Relaxed structures from a DFT study of interstitial H near the interface of amorphous Al2O3 on amorphous InGa3Zn2O8

They can include metastable forms and reference structures, such as a clean host or a free molecule. Learned potentials proposed many of the starting structures, and made any amorphous part.

A periodic cell (Al52Ga30HIn10O158Zn20, charge -1), relaxed in r2SCAN:
271
Lattice="11 0 0 0 11 0 0 0 25.3497" pbc="T T T"
Ga 8.363 3.908 0.217
O 7.879 9.379 0.201
O 0.292 9.904 0.273
In 2.507 3.903 0.446
Zn 7.609 0.346 0.715
Zn 3.604 0.663 0.689
O 5.592 7.191 0.688
Ga 9.594 9.087 0.917
Ga 5.535 5.231 0.958
Ga 3.448 7.352 1.005
O 3.68 5.473 1.148
O 8.96 5.471 1.105
O 5.785 3.19 1.201
In 10.995 6.188 1.236
O 1.522 7.728 1.181
O 8.983 2.812 1.58
O 2.99 2.278 1.666
Zn 10.928 2.854 1.705
O 3.305 10.067 1.708
O 0.361 0.972 1.776
Zn 1.443 9.709 1.908
O 6.283 0.347 2.147
O 9.003 10.556 2.106
O 0.81 4.457 2.291
O 9.875 7.79 2.309
Ga 6.034 2.083 2.614
Zn 8.302 6.386 2.725
O 6.007 5.504 2.787
O 3.944 7.803 2.791
O 7.263 7.993 3.039
Ga 10.282 0.361 3.191
Zn 8.732 3.611 3.287
Ga 5.639 7.278 3.349
Ga 3.862 9.837 3.441
In 7.305 10.009 3.441
Ga 2.817 1.998 3.453
O 0.391 9.816 3.607
O 0.977 6.723 3.835
O 7.278 2.432 3.934
O 4.643 2.515 3.857
Zn 4.776 4.554 3.896
Ga 10.717 8.055 3.948
O 2.86 0.319 4.102
Ga 1.277 4.818 4.052
O 8.746 5.227 4.248
O 9.985 1.898 4.255
Zn 2.808 7.144 4.355
O 5.446 9.758 4.361
O 1.747 2.956 4.555
O 3.117 5.22 4.679
O 8.718 10.679 4.874
O 3.017 8.908 5.067
Zn 1.634 10.308 5.143
Ga 8.296 1.506 5.225
O 5.245 7.214 5.184
Ga 5.481 2.412 5.569
O 5.892 4.237 5.593
O 10.048 7.973 5.63
Zn 10.709 2.919 5.834
O 0.512 4.723 5.791
Ga 4.736 8.878 5.979
O 6.654 1.102 6.111
In 7.828 4.971 6.133
Zn 4.835 5.836 6.402
O 8.738 2.88 6.51
In 2.431 3.897 6.524
Zn 10.751 6.324 6.604
O 4.018 2.449 6.722
In 9.088 9.523 6.656
O 0.577 10.306 6.707
O 4.613 10.472 7.005
O 7.046 9.081 7.122
O 0.936 2.506 7.422
O 9.159 5.746 7.467
O 1.297 7.067 7.532
Ga 6.412 10.802 7.499
Zn 1.52 0.656 7.694
O 6.329 5.851 7.709
O 3.623 5.138 7.76
O 4.276 8.039 7.77
Ga 0.848 8.78 7.806
O 8.654 0.191 8.048
Ga 4.415 1.91 8.426
In 8.057 2.254 8.495
O 10.102 8.961 8.543
Ga 3.901 9.782 8.64
O 6.131 1.27 8.719
Zn 2.882 6.792 8.712
In 6.227 7.777 8.752
O 3.124 0.714 8.865
Ga 5.275 4.87 8.963
O 2.091 9.429 8.952
Ga 0.346 2.755 9.196
Zn 8.878 5.24 9.267
O 9.63 3.295 9.534
O 7.07 4.118 9.524
O 5.59 9.753 9.544
O 0.211 0.865 9.649
O 4.462 3.288 9.663
Ga 9.566 10.878 9.717
O 1.603 3.95 9.843
O 4.839 6.367 9.968
O 7.839 7.24 9.966
Ga 9.54 7.938 9.985
Zn 1.88 0.003 10.311
O 10.193 6.288 10.377
O 8.235 1.034 10.537
H 7.09 3.968 10.494
Zn 6.325 0.279 10.567
O 2.263 6.921 10.742
Ga 3.053 3.316 10.845
O 9.764 9.492 11.052
In 0.822 5.408 11.232
O 3.016 9.83 11.328
O 2.427 1.71 11.512
In 9.197 2.56 11.697
Ga 4.293 6.438 11.74
Zn 7.761 6.326 11.764
O 3.508 4.67 12.046
Ga 2.19 8.361 11.962
O 5.324 1.059 12.053
O 10.979 3.569 12.082
O 8.111 4.429 12.106
O 5.994 6.939 12.397
Zn 3.679 0.198 12.506
Ga 1.075 1.496 12.807
O 10.294 1.042 12.858
Ga 9.82 9.103 12.889
O 8.461 7.824 13.005
O 0.614 8.343 13.031
O 3.462 7.523 13.062
O 0.719 5.647 13.344
Ga 6.187 1.856 13.425
O 1.985 0.025 13.521
Ga 6.687 8.25 13.534
O 8.033 2.112 13.644
O 5.981 3.668 13.708
Al 0.159 4.064 13.842
Al 7.819 4.082 13.83
Zn 4.111 4.155 13.765
O 6.554 10.047 13.795
O 1.36 2.771 14.049
Al 0.74 7.078 14.309
O 9.703 10.017 14.483
Ga 9.449 0.937 14.61
O 9.537 4.042 14.588
O 7.496 5.604 14.793
Al 3.756 7.523 14.875
O 4.204 5.713 15.035
O 5.519 1.361 15.139
O 5.78 7.618 15.118
O 3.415 9.323 15.15
Al 2.048 10.475 15.164
O 2.106 6.841 15.346
O 10.356 7.287 15.346
Al 6.482 10.846 15.335
O 3.309 3.439 15.522
Al 5.883 5.793 15.633
Al 8.791 6.498 15.711
Al 1.509 2.517 15.824
O 8.073 0.382 15.931
O 10.564 1.916 15.905
O 0.843 4.298 15.89
Al 2.549 5.142 15.87
Al 9.982 8.995 15.98
O 2.331 0.961 16.063
O 8.299 8.21 16.116
O 0.717 9.661 16.056
Al 4.817 2.708 16.172
Al 9.861 3.586 16.38
O 5.849 4.133 16.497
O 5.783 9.807 16.55
Al 6.631 8.214 16.756
Al 4.119 9.372 16.791
O 9.043 5.2 16.931
O 8.157 2.888 16.961
O 4.113 7.654 17.045
O 6.731 6.373 17.192
Al 7.374 4.438 17.369
Al 8.038 1.229 17.489
O 2.658 5.302 17.619
O 4.388 1.96 17.674
O 2.958 10.217 17.684
O 1.631 2.585 17.779
Al 1.211 9.639 17.786
Al 2.764 1.046 17.927
O 10.267 9.134 18.111
O 10.408 3.493 18.2
Al 2.932 6.977 18.157
O 1.481 7.973 18.249
O 6.617 0.629 18.344
Al 1.275 4.35 18.348
O 9.446 0.841 18.489
Al 0.008 1.825 18.531
O 6.935 8.543 18.485
O 0.976 0.234 18.584
O 0.211 5.751 18.587
Al 7.336 6.841 18.946
Al 9.555 5.074 18.956
Al 10.836 7.452 18.967
O 7.604 4.79 19.092
O 9.083 6.88 19.098
Al 5.22 1.568 19.221
Al 9.549 10.274 19.349
Al 6.463 10.067 19.404
O 4.798 9.364 19.635
O 3.473 0.96 19.684
O 3.541 6.807 19.785
O 6.058 2.913 20.134
O 1.966 4.26 20.076
O 6.041 6.443 20.095
O 0.556 1.919 20.248
O 8.056 10.113 20.23
Al 1.079 0.173 20.479
Al 6.229 4.702 20.532
O 5.787 0.465 20.628
Al 4.991 7.842 20.631
O 2.187 9.756 20.587
O 9.882 4.71 20.677
O 0.275 7.507 20.686
Al 3.867 10.483 20.68
Al 3.028 5.503 20.831
O 10.534 10.342 20.776
Al 1.394 3.042 21.253
O 4.452 4.597 21.381
Al 6.659 1.812 21.491
Al 1.818 8.167 21.538
Al 0.134 5.836 21.55
O 6.347 8.614 21.571
O 1.892 6.264 21.939
O 3.683 8.224 21.881
Al 7.705 9.591 21.893
O 8.34 2.353 21.957
O 7.274 4.886 22.029
Al 8.957 4.218 22.14
O 1.101 0.426 22.273
O 2.772 2.459 22.258
O 0.504 3.993 22.401
O 4 10.939 22.485
Al 10.718 10.195 22.598
Al 4.213 3.404 22.671
O 9.19 9.066 22.715
O 7.191 0.124 22.838
O 5.705 2.47 22.842
O 9.855 6.039 22.769
O 0.914 8.85 23.035
Al 2.572 0.835 23.055
Al 6.652 5.775 23.443
O 5.079 6.396 23.379
Al 8.541 1.392 23.463
Al 4.294 7.917 23.481
Al 5.463 10.818 23.526
Al 9.323 7.482 23.552
O 10.03 0.487 23.875
O 9.323 3.745 23.925
O 7.65 7.124 24.034
Al 0.089 3.963 24.078
O 5.471 9.151 24.127
O 4.101 3.505 24.428
O 2.968 8.025 24.63
O 2.157 0.557 24.705
Al 5.753 2.605 24.772
O 6.691 4.588 24.819
Al 1.143 8.402 24.782
O 5.156 0.88 24.89
O 7.576 1.927 24.857
O 0.973 5.172 24.982
O 10.354 7.712 24.977
O 0.557 2.594 25.09
Al 6.657 8.211 25.07
Al 0.453 0.754 25.252

A periodic cell (Al52Ga30HIn10O158Zn20, charge -1), relaxed in r2SCAN:
271
Lattice="11 0 0 0 11 0 0 0 25.3497" pbc="T T T"
Ga 8.358 3.921 0.223
O 7.866 9.386 0.193
O 0.281 9.905 0.267
In 2.502 3.904 0.449
Zn 7.584 0.351 0.726
Zn 3.598 0.661 0.693
O 5.579 7.189 0.663
Ga 9.58 9.096 0.914
Ga 5.53 5.237 0.969
Ga 3.446 7.354 1.002
O 3.673 5.475 1.143
O 8.95 5.484 1.113
O 5.778 3.202 1.2
O 1.517 7.732 1.181
In 10.989 6.195 1.252
O 8.975 2.829 1.586
O 2.982 2.274 1.664
Zn 10.918 2.849 1.704
O 3.29 10.054 1.693
O 0.342 0.968 1.776
Zn 1.423 9.718 1.907
O 8.977 10.566 2.101
O 6.259 0.366 2.167
O 0.803 4.449 2.285
O 9.854 7.805 2.303
Ga 6.026 2.111 2.624
Zn 8.283 6.397 2.732
O 5.997 5.523 2.797
O 3.936 7.795 2.79
O 7.244 8.003 3.046
Ga 10.249 0.374 3.195
Zn 8.734 3.646 3.29
Ga 5.625 7.292 3.393
Ga 3.845 9.825 3.426
In 7.277 10.019 3.449
Ga 2.813 2.009 3.454
O 0.363 9.826 3.598
O 0.923 6.712 3.816
O 4.629 2.549 3.857
O 7.273 2.482 3.927
Zn 4.762 4.593 3.923
Ga 10.686 8.065 3.948
O 2.869 0.321 4.086
Ga 1.246 4.8 4.052
O 9.971 1.922 4.256
O 8.731 5.256 4.269
Zn 2.76 7.131 4.322
O 5.418 9.705 4.359
O 1.732 2.944 4.56
O 3.074 5.22 4.656
O 8.7 10.714 4.853
O 2.962 8.895 5.039
Zn 1.615 10.334 5.112
Ga 8.274 1.544 5.22
O 5.204 7.184 5.216
Ga 5.446 2.447 5.573
O 5.873 4.262 5.622
O 10.017 7.998 5.631
O 0.475 4.713 5.786
Zn 10.674 2.913 5.865
O 6.606 1.102 6.04
Ga 4.649 8.841 5.976
In 7.816 4.991 6.162
O 8.696 2.898 6.523
In 2.41 3.905 6.522
Zn 4.809 5.831 6.486
Zn 10.718 6.327 6.582
In 9.081 9.581 6.644
O 3.991 2.436 6.723
O 0.563 10.325 6.675
O 4.543 10.446 6.979
O 7.042 9.137 7.132
O 0.933 2.486 7.418
Ga 6.334 10.826 7.4
O 9.156 5.761 7.51
O 1.265 7.066 7.503
Zn 1.561 0.639 7.668
O 6.336 5.893 7.743
O 3.573 5.117 7.772
O 4.221 8.021 7.775
Ga 0.842 8.782 7.751
O 8.731 0.265 8.009
Ga 4.403 1.938 8.439
In 8.005 2.281 8.544
O 10.104 8.98 8.516
Ga 3.86 9.779 8.643
O 6.106 1.225 8.68
Zn 2.833 6.716 8.716
In 6.181 7.819 8.74
O 3.122 0.733 8.877
O 2.045 9.482 8.902
Ga 5.477 4.829 9.087
Ga 0.366 2.717 9.191
Zn 8.8 5.12 9.255
O 9.659 3.229 9.571
O 7.138 4.037 9.555
O 5.495 9.724 9.58
O 0.216 0.862 9.695
O 4.469 3.299 9.674
Ga 9.593 10.847 9.661
O 1.577 3.939 9.882
Ga 9.536 7.951 9.934
O 4.852 6.34 10.008
O 7.772 7.505 10.002
Zn 1.867 10.997 10.314
Zn 6.319 0.222 10.529
O 8.228 0.933 10.536
O 9.939 6.251 10.518
O 2.038 6.922 10.631
Ga 3.062 3.343 10.854
O 9.865 9.481 11.032
In 0.691 5.39 11.202
O 2.983 9.791 11.301
H 7.398 4.215 11.44
O 2.456 1.717 11.523
In 9.258 2.387 11.675
Zn 7.932 6.513 11.713
Ga 4.474 6.378 11.804
Ga 2.19 8.282 11.889
O 5.348 1.003 12.041
O 10.892 3.568 12.114
O 8.084 4.463 12.104
O 3.578 4.67 12.063
Zn 3.706 0.136 12.468
O 6.132 6.893 12.462
Ga 1.135 1.45 12.825
O 10.356 0.957 12.881
Ga 9.907 9.15 12.875
O 3.519 7.49 12.985
O 0.664 8.342 13.047
O 8.549 7.863 13.06
O 0.694 5.638 13.326
Ga 6.211 1.796 13.407
O 2.048 -0.001 13.533
O 8.069 2.094 13.605
Ga 6.769 8.254 13.584
O 6.015 3.622 13.67
Zn 4.133 4.104 13.774
O 6.588 10.048 13.818
Al 7.816 4.035 13.88
Al 0.163 4.052 13.855
O 1.37 2.758 14.038
Al 0.744 7.063 14.3
O 9.733 10.002 14.51
Ga 9.487 0.903 14.637
O 9.528 4.031 14.588
O 7.509 5.579 14.804
Al 3.781 7.504 14.813
O 4.233 5.698 15.012
O 5.548 1.355 15.141
O 5.801 7.611 15.125
O 3.449 9.284 15.143
Al 2.087 10.447 15.174
O 2.138 6.823 15.299
O 10.385 7.261 15.374
Al 6.5 10.838 15.36
O 3.327 3.426 15.52
Al 5.896 5.792 15.644
Al 8.812 6.481 15.717
Al 1.526 2.508 15.818
O 8.091 0.382 15.94
O 10.582 1.913 15.906
O 0.851 4.292 15.855
Al 2.565 5.135 15.856
Al 10.01 8.97 15.997
O 2.345 0.95 16.059
O 8.314 8.191 16.117
O 0.749 9.638 16.058
Al 4.833 2.692 16.177
Al 9.869 3.577 16.388
O 5.863 4.121 16.488
O 5.801 9.791 16.563
Al 6.65 8.2 16.773
Al 4.14 9.331 16.794
O 9.057 5.187 16.938
O 8.166 2.88 16.962
O 4.146 7.622 17.072
O 6.747 6.357 17.202
Al 7.383 4.432 17.375
Al 8.049 1.223 17.502
O 2.662 5.29 17.607
O 4.401 1.948 17.675
O 2.976 10.2 17.662
O 1.645 2.58 17.77
Al 1.234 9.624 17.788
Al 2.777 1.03 17.922
O 10.281 9.121 18.104
O 10.422 3.481 18.198
Al 2.949 6.958 18.166
O 1.497 7.956 18.249
O 6.628 0.616 18.349
Al 1.292 4.338 18.359
O 9.465 0.831 18.485
Al 0.025 1.813 18.525
O 6.955 8.528 18.498
O 0.997 0.224 18.576
O 0.223 5.737 18.587
Al 9.568 5.062 18.962
Al 7.35 6.825 18.961
Al 10.852 7.438 18.968
O 7.615 4.777 19.098
O 9.098 6.867 19.101
Al 5.229 1.551 19.225
Al 9.56 10.263 19.345
Al 6.471 10.048 19.421
O 4.799 9.35 19.625
O 3.481 0.942 19.679
O 3.548 6.788 19.795
O 6.066 2.897 20.137
O 1.973 4.252 20.083
O 6.046 6.428 20.099
O 0.569 1.911 20.241
O 8.071 10.12 20.231
Al 1.091 0.165 20.475
Al 6.231 4.686 20.539
O 5.79 0.449 20.631
Al 4.996 7.83 20.63
O 2.191 9.746 20.579
O 9.892 4.699 20.681
O 0.286 7.495 20.686
Al 3.874 10.466 20.682
Al 3.034 5.492 20.846
O 10.548 10.33 20.768
Al 1.394 3.033 21.259
O 4.458 4.579 21.382
Al 6.665 1.795 21.499
Al 1.822 8.162 21.541
O 6.361 8.621 21.541
Al 0.141 5.827 21.559
O 1.899 6.258 21.95
O 3.688 8.231 21.876
Al 7.712 9.595 21.893
O 8.344 2.35 21.96
O 7.277 4.879 22.032
Al 8.959 4.213 22.143
O 1.105 0.42 22.268
O 2.773 2.45 22.258
O 0.509 3.989 22.408
O 4 10.936 22.485
Al 10.722 10.193 22.596
Al 4.215 3.39 22.674
O 9.194 9.065 22.713
O 7.192 0.127 22.834
O 5.706 2.457 22.845
O 9.855 6.036 22.768
O 0.915 8.847 23.033
Al 2.572 0.828 23.057
O 5.08 6.399 23.344
Al 6.65 5.774 23.441
Al 8.544 1.398 23.472
Al 4.29 7.914 23.48
Al 5.462 10.822 23.528
Al 9.323 7.48 23.552
O 10.032 0.489 23.868
O 9.321 3.743 23.929
O 7.647 7.126 24.025
Al 0.086 3.963 24.085
O 5.472 9.15 24.111
O 4.097 3.499 24.427
O 2.962 8.02 24.625
O 2.152 0.553 24.706
Al 5.75 2.606 24.778
O 6.687 4.592 24.819
Al 1.136 8.399 24.783
O 5.156 0.876 24.898
O 7.571 1.926 24.862
O 0.963 5.175 24.989
O 10.349 7.712 24.976
O 0.556 2.592 25.09
Al 6.653 8.211 25.062
Al 0.447 0.754 25.252

A periodic cell (Al52Ga30HIn10O158Zn20, charge +1), relaxed in r2SCAN:
271
Lattice="11 0 0 0 11 0 0 0 25.3497" pbc="T T T"
Ga 8.356 3.898 0.225
O 7.853 9.378 0.227
O 0.274 9.907 0.286
In 2.516 3.906 0.426
Zn 7.538 0.33 0.708
Zn 3.596 0.675 0.679
O 5.604 7.199 0.734
Ga 9.576 9.098 0.921
Ga 5.54 5.242 0.964
Ga 3.434 7.344 1.009
O 5.784 3.2 1.208
O 3.68 5.47 1.167
O 8.937 5.461 1.153
In 10.969 6.194 1.237
O 1.508 7.726 1.201
O 8.974 2.82 1.613
O 2.977 2.291 1.671
Zn 10.922 2.873 1.686
O 3.28 10.097 1.724
O 0.349 0.99 1.773
Zn 1.426 9.707 1.903
O 8.967 10.561 2.131
O 6.255 0.366 2.188
O 0.761 4.475 2.329
O 9.851 7.801 2.322
Ga 6.027 2.111 2.623
Zn 8.284 6.411 2.744
O 5.998 5.514 2.81
O 3.921 7.815 2.796
O 7.251 7.994 3.135
Ga 10.262 0.39 3.162
Zn 8.687 3.689 3.265
Ga 5.611 7.288 3.359
Ga 3.84 9.86 3.444
Ga 2.803 2.016 3.451
In 7.269 10.017 3.455
O 0.355 9.838 3.6
O 4.626 2.558 3.861
Zn 4.742 4.591 3.897
O 0.922 6.726 3.902
O 7.261 2.485 3.952
Ga 10.684 8.081 3.957
O 2.865 0.349 4.128
Ga 1.237 4.818 4.076
O 9.984 1.873 4.297
O 8.73 5.256 4.296
Zn 2.771 7.143 4.324
O 5.405 9.753 4.391
O 1.733 2.95 4.578
O 3.08 5.218 4.683
O 8.64 10.703 4.907
O 2.934 8.915 5.051
Zn 1.589 10.356 5.106
Ga 8.284 1.544 5.219
O 5.159 7.213 5.197
Ga 5.47 2.466 5.553
O 5.884 4.278 5.625
O 10.024 8.018 5.65
O 0.493 4.699 5.828
Zn 10.7 2.899 5.854
Ga 4.609 8.857 5.971
O 6.624 1.149 6.097
In 7.807 4.998 6.171
Zn 4.793 5.847 6.445
O 8.716 2.897 6.529
In 2.431 3.882 6.515
Zn 10.719 6.329 6.568
O 4.033 2.454 6.733
In 9.091 9.597 6.66
O 0.53 10.331 6.665
O 4.527 10.449 6.994
O 7.068 9.168 7.187
O 0.955 2.461 7.433
Ga 6.305 10.828 7.386
O 9.155 5.763 7.498
O 1.267 7.067 7.503
Zn 1.545 0.594 7.719
O 6.315 5.941 7.706
Ga 0.835 8.779 7.725
O 3.594 5.111 7.766
O 4.199 8.039 7.798
O 8.808 0.286 8.028
Ga 4.429 1.94 8.444
In 8.023 2.255 8.517
O 10.106 8.965 8.504
O 6.124 1.208 8.692
Zn 2.835 6.713 8.707
In 6.164 7.828 8.745
Ga 3.851 9.789 8.669
O 2.012 9.567 8.848
O 3.143 0.756 8.89
Ga 5.445 4.838 9.016
Ga 0.371 2.725 9.192
Zn 8.786 5.119 9.242
O 7.123 4.012 9.382
O 9.658 3.222 9.554
O 5.491 9.725 9.598
O 0.232 0.875 9.708
O 4.475 3.307 9.668
Ga 9.615 10.864 9.683
O 1.578 3.946 9.874
Ga 9.527 7.947 9.917
O 4.863 6.326 9.998
O 7.772 7.476 9.973
Zn 1.899 0.044 10.341
Zn 6.322 0.224 10.534
O 8.239 0.948 10.534
O 9.947 6.247 10.477
O 2.02 6.934 10.596
Ga 3.066 3.346 10.847
O 9.848 9.485 11.006
In 0.692 5.4 11.201
O 2.998 9.78 11.259
O 2.455 1.724 11.508
H 7.3 4.215 11.521
In 9.271 2.398 11.678
Zn 7.931 6.518 11.707
Ga 4.488 6.369 11.8
Ga 2.198 8.278 11.874
O 5.346 0.999 12.028
O 3.579 4.669 12.049
O 10.878 3.597 12.1
O 8.072 4.459 12.065
O 6.14 6.897 12.443
Zn 3.737 0.086 12.481
O 10.374 0.954 12.847
Ga 1.155 1.437 12.834
Ga 9.911 9.16 12.862
O 3.525 7.491 12.957
O 8.548 7.885 13.011
O 0.66 8.343 13.005
O 0.693 5.652 13.3
Ga 6.212 1.798 13.395
O 2.068 10.978 13.509
O 8.074 2.094 13.558
O 6.023 3.63 13.608
Ga 6.775 8.259 13.582
Zn 4.139 4.108 13.771
O 6.584 10.058 13.792
Al 7.821 4.046 13.871
Al 0.175 4.065 13.862
O 1.388 2.766 14.006
Al 0.741 7.075 14.283
O 9.74 10.01 14.488
Ga 9.494 0.906 14.624
O 9.524 4.025 14.562
O 7.513 5.598 14.77
Al 3.787 7.51 14.806
O 4.24 5.706 14.987
O 5.549 1.364 15.116
O 5.803 7.62 15.104
O 3.463 9.293 15.116
Al 2.099 10.45 15.17
O 2.141 6.831 15.269
O 10.377 7.272 15.346
Al 6.502 10.842 15.344
O 3.332 3.435 15.501
Al 5.901 5.801 15.629
Al 8.807 6.49 15.715
Al 1.532 2.518 15.799
O 0.85 4.303 15.795
Al 2.563 5.146 15.839
O 8.094 0.393 15.914
O 10.586 1.921 15.864
O 2.352 0.962 16.032
Al 10.013 8.978 15.993
O 0.754 9.641 16.037
O 8.311 8.207 16.089
Al 4.833 2.699 16.17
Al 9.862 3.575 16.375
O 5.876 4.125 16.452
O 5.804 9.796 16.546
Al 6.656 8.208 16.763
Al 4.144 9.335 16.777
O 8.166 2.88 16.942
O 9.057 5.185 16.915
O 4.139 7.622 17.041
O 6.756 6.364 17.179
Al 7.386 4.432 17.365
Al 8.052 1.223 17.489
O 2.656 5.295 17.587
O 2.975 10.206 17.633
O 4.404 1.955 17.664
O 1.645 2.589 17.747
Al 1.233 9.628 17.774
Al 2.779 1.036 17.911
O 10.281 9.127 18.079
O 10.421 3.48 18.181
Al 2.951 6.961 18.155
O 1.498 7.96 18.234
O 6.63 0.622 18.336
Al 1.306 4.339 18.371
O 9.468 0.828 18.47
Al 0.027 1.816 18.525
O 6.958 8.533 18.485
O 1.005 0.229 18.564
O 0.23 5.732 18.588
Al 9.571 5.061 18.958
Al 7.355 6.83 18.952
Al 10.858 7.437 18.958
O 7.617 4.783 19.085
O 9.104 6.869 19.078
Al 5.231 1.562 19.219
Al 9.557 10.259 19.336
Al 6.474 10.06 19.403
O 4.809 9.355 19.627
O 3.488 0.946 19.666
O 3.552 6.789 19.782
O 6.062 2.91 20.136
O 1.99 4.247 20.082
O 6.054 6.437 20.093
O 0.578 1.913 20.235
O 8.068 10.111 20.227
Al 1.094 0.164 20.469
Al 6.234 4.698 20.539
O 5.797 0.459 20.626
Al 4.999 7.836 20.628
O 2.203 9.75 20.583
O 9.888 4.705 20.679
O 0.286 7.503 20.678
Al 3.883 10.479 20.675
Al 3.039 5.5 20.845
O 10.551 10.327 20.757
Al 1.399 3.033 21.259
O 4.466 4.601 21.4
Al 6.665 1.809 21.494
Al 1.824 8.162 21.537
Al 0.138 5.836 21.55
O 6.352 8.61 21.573
O 1.894 6.258 21.944
O 3.688 8.207 21.881
Al 7.709 9.588 21.89
O 8.345 2.351 21.971
O 7.278 4.885 22.036
Al 8.961 4.214 22.146
O 1.101 0.42 22.265
O 2.778 2.45 22.261
O 0.506 3.985 22.405
O 4.005 10.934 22.487
Al 10.722 10.19 22.585
Al 4.219 3.393 22.672
O 9.194 9.068 22.716
O 7.195 0.117 22.847
O 9.866 6.04 22.774
O 5.71 2.457 22.851
Al 2.571 0.824 23.05
O 0.913 8.845 23.039
Al 6.655 5.773 23.448
O 5.082 6.399 23.433
Al 8.539 1.379 23.47
Al 9.324 7.483 23.55
Al 4.285 7.915 23.488
Al 5.464 10.813 23.53
O 10.036 0.487 23.877
O 9.323 3.762 23.944
O 7.654 7.122 24.043
Al 0.088 3.972 24.079
O 5.461 9.148 24.136
O 4.105 3.495 24.431
O 2.958 8.023 24.645
O 2.151 0.554 24.704
Al 5.758 2.606 24.775
O 6.691 4.588 24.831
Al 1.132 8.401 24.786
O 5.178 0.87 24.912
O 7.584 1.928 24.873
O 0.968 5.175 25.004
O 10.34 7.713 24.991
O 0.56 2.603 25.094
Al 6.646 8.201 25.068
Al 0.443 0.759 25.24
